Relaxed surfaces of In4Mo5Nb7O24 (Amm2)

Miller indices refer to the conventional cell with roughly a = 6.9 Å, b = 17.3 Å, c = 10.0 Å. A slab's termination, or an adsorbate's site, needn't be the most stable one. Unless it was free, the lattice is the bulk crystal's, which may come from another functional.

A (100) slab (8 In, 10 Mo, 14 Nb and 48 O atoms, net moment 1.1 μB), relaxed in r2SCAN with the first 28 atoms held:
80
Lattice="10.0082 0 0 5.0009 8.6693 0 0 0 28.6562" pbc="T T F"
O 3.315 0.01 12.082
O 0.82 1.419 12.088
O 5.811 1.414 12.085
O 3.339 2.885 12.089
O 8.346 2.877 12.074
O 5.867 4.341 12.079
O 10.88 4.343 12.085
O 8.317 5.756 12.079
O 13.344 5.803 12.082
O 10.841 7.219 12.089
O 5.808 7.272 12.081
O 13.37 8.668 12.088
In 4.976 0.032 14.328
In 9.98 0.05 14.328
In 7.5 4.343 14.328
In 12.495 4.375 14.328
O 3.315 0.01 16.574
O 0.82 1.419 16.568
O 5.811 1.414 16.572
O 3.339 2.885 16.567
O 8.346 2.877 16.582
O 5.867 4.341 16.577
O 10.88 4.343 16.572
O 8.317 5.756 16.577
O 13.344 5.803 16.574
O 10.841 7.219 16.567
O 5.808 7.272 16.575
O 13.37 8.668 16.568
In 7.505 4.33 7.772
In 12.504 4.344 7.763
O 3.324 2.92 9.612
O 8.332 2.912 9.631
O 5.885 4.34 9.625
O 10.893 4.343 9.62
O 8.306 5.719 9.623
O 13.33 5.775 9.623
O 10.85 7.197 9.646
O 13.37 8.667 9.647
O 3.31 0.013 9.652
O 0.831 1.434 9.652
O 5.816 1.431 9.653
O 5.818 7.259 9.656
Mo 4.145 1.435 10.848
Mo 9.185 1.428 10.848
Nb 9.165 7.23 10.841
Mo 14.17 7.248 10.85
Nb 11.688 8.645 10.842
Mo 1.663 0.018 10.852
Nb 6.642 2.823 10.874
Nb 1.675 2.861 10.873
Nb 4.174 4.345 10.874
Nb 9.233 4.321 10.878
Nb 6.633 5.843 10.873
Mo 11.688 5.805 10.871
Mo 1.658 0.016 17.79
Mo 4.139 1.443 17.784
Mo 9.173 1.444 17.785
Nb 6.658 2.838 17.812
Nb 1.686 2.874 17.811
Nb 4.177 4.342 17.813
Nb 9.238 4.325 17.818
Nb 6.644 5.824 17.813
Mo 11.698 5.796 17.807
Nb 9.156 7.217 17.778
Mo 14.159 7.232 17.786
Nb 11.683 8.649 17.781
O 3.333 0.008 19.031
O 8.379 0 19.038
O 0.806 1.397 19.044
O 5.798 1.388 19.038
O 3.349 2.862 19.008
O 8.351 2.858 18.997
O 5.866 4.338 18.999
O 10.882 4.345 19.004
O 8.324 5.78 18.997
O 13.35 5.82 19.003
O 5.793 7.294 19.036
O 10.825 7.251 19.042
In 9.98 0.037 20.9
In 9.994 8.661 20.887

A (100) slab (8 In, 10 Mo, 14 Nb and 48 O atoms, net moment 0.3 μB), relaxed in r2SCAN with the first 28 atoms held:
80
Lattice="10.0082 0 0 5.0009 8.6693 0 0 0 26.417" pbc="T T F"
Mo 1.658 0.017 10.859
Mo 4.143 1.438 10.859
Mo 9.18 1.434 10.859
Nb 6.652 2.833 10.859
Nb 1.681 2.87 10.859
Nb 4.172 4.343 10.859
Nb 9.232 4.323 10.859
Nb 6.64 5.831 10.859
Mo 11.694 5.799 10.859
Nb 9.162 7.226 10.859
Mo 14.166 7.241 10.859
Nb 11.684 8.648 10.859
O 3.315 0.01 12.082
O 0.82 1.419 12.088
O 5.811 1.414 12.085
O 3.339 2.885 12.089
O 8.346 2.877 12.074
O 5.867 4.341 12.079
O 10.88 4.343 12.085
O 8.317 5.756 12.079
O 13.344 5.803 12.082
O 10.841 7.219 12.089
O 5.808 7.272 12.081
O 13.37 8.668 12.088
In 4.976 0.032 14.328
In 9.98 0.05 14.328
In 7.5 4.343 14.328
In 12.495 4.375 14.328
In 9.99 0.032 7.79
In 2.513 4.341 7.807
In 7.499 4.345 7.826
In 9.993 8.662 7.807
O 3.331 0.01 9.598
O 0.815 1.404 9.589
O 5.796 1.389 9.589
O 3.325 2.905 9.583
O 8.341 2.886 9.599
O 5.869 4.336 9.586
O 10.91 4.342 9.589
O 8.321 5.753 9.586
O 13.336 5.789 9.598
O 10.832 7.24 9.583
O 5.794 7.295 9.599
O 13.386 8.665 9.589
O 3.322 0.009 16.473
O 8.369 0.012 16.463
O 5.803 1.419 16.476
O 10.817 1.426 16.463
O 3.337 2.906 16.47
O 8.332 2.902 16.508
O 5.891 4.347 16.512
O 10.88 4.352 16.476
O 8.3 5.738 16.512
O 13.341 5.796 16.473
O 10.825 7.23 16.47
O 5.807 7.274 16.471
Mo 1.653 0.027 17.695
Mo 4.127 1.447 17.698
Mo 9.177 1.438 17.704
Nb 6.633 2.808 17.747
Nb 1.68 2.863 17.713
Nb 4.177 4.348 17.727
Nb 9.262 4.327 17.747
Mo 11.693 5.818 17.698
Nb 6.623 5.862 17.746
Nb 9.156 7.223 17.727
Mo 14.159 7.251 17.695
Nb 11.69 8.645 17.713
O 3.307 0.026 18.885
O 8.366 0.004 18.89
O 5.796 1.417 18.896
O 10.825 1.424 18.89
O 3.34 2.886 18.894
O 8.337 2.894 18.894
O 5.894 4.345 18.896
O 10.886 4.357 18.896
O 8.3 5.735 18.896
O 13.334 5.818 18.885
O 10.841 7.218 18.894
O 5.802 7.282 18.895
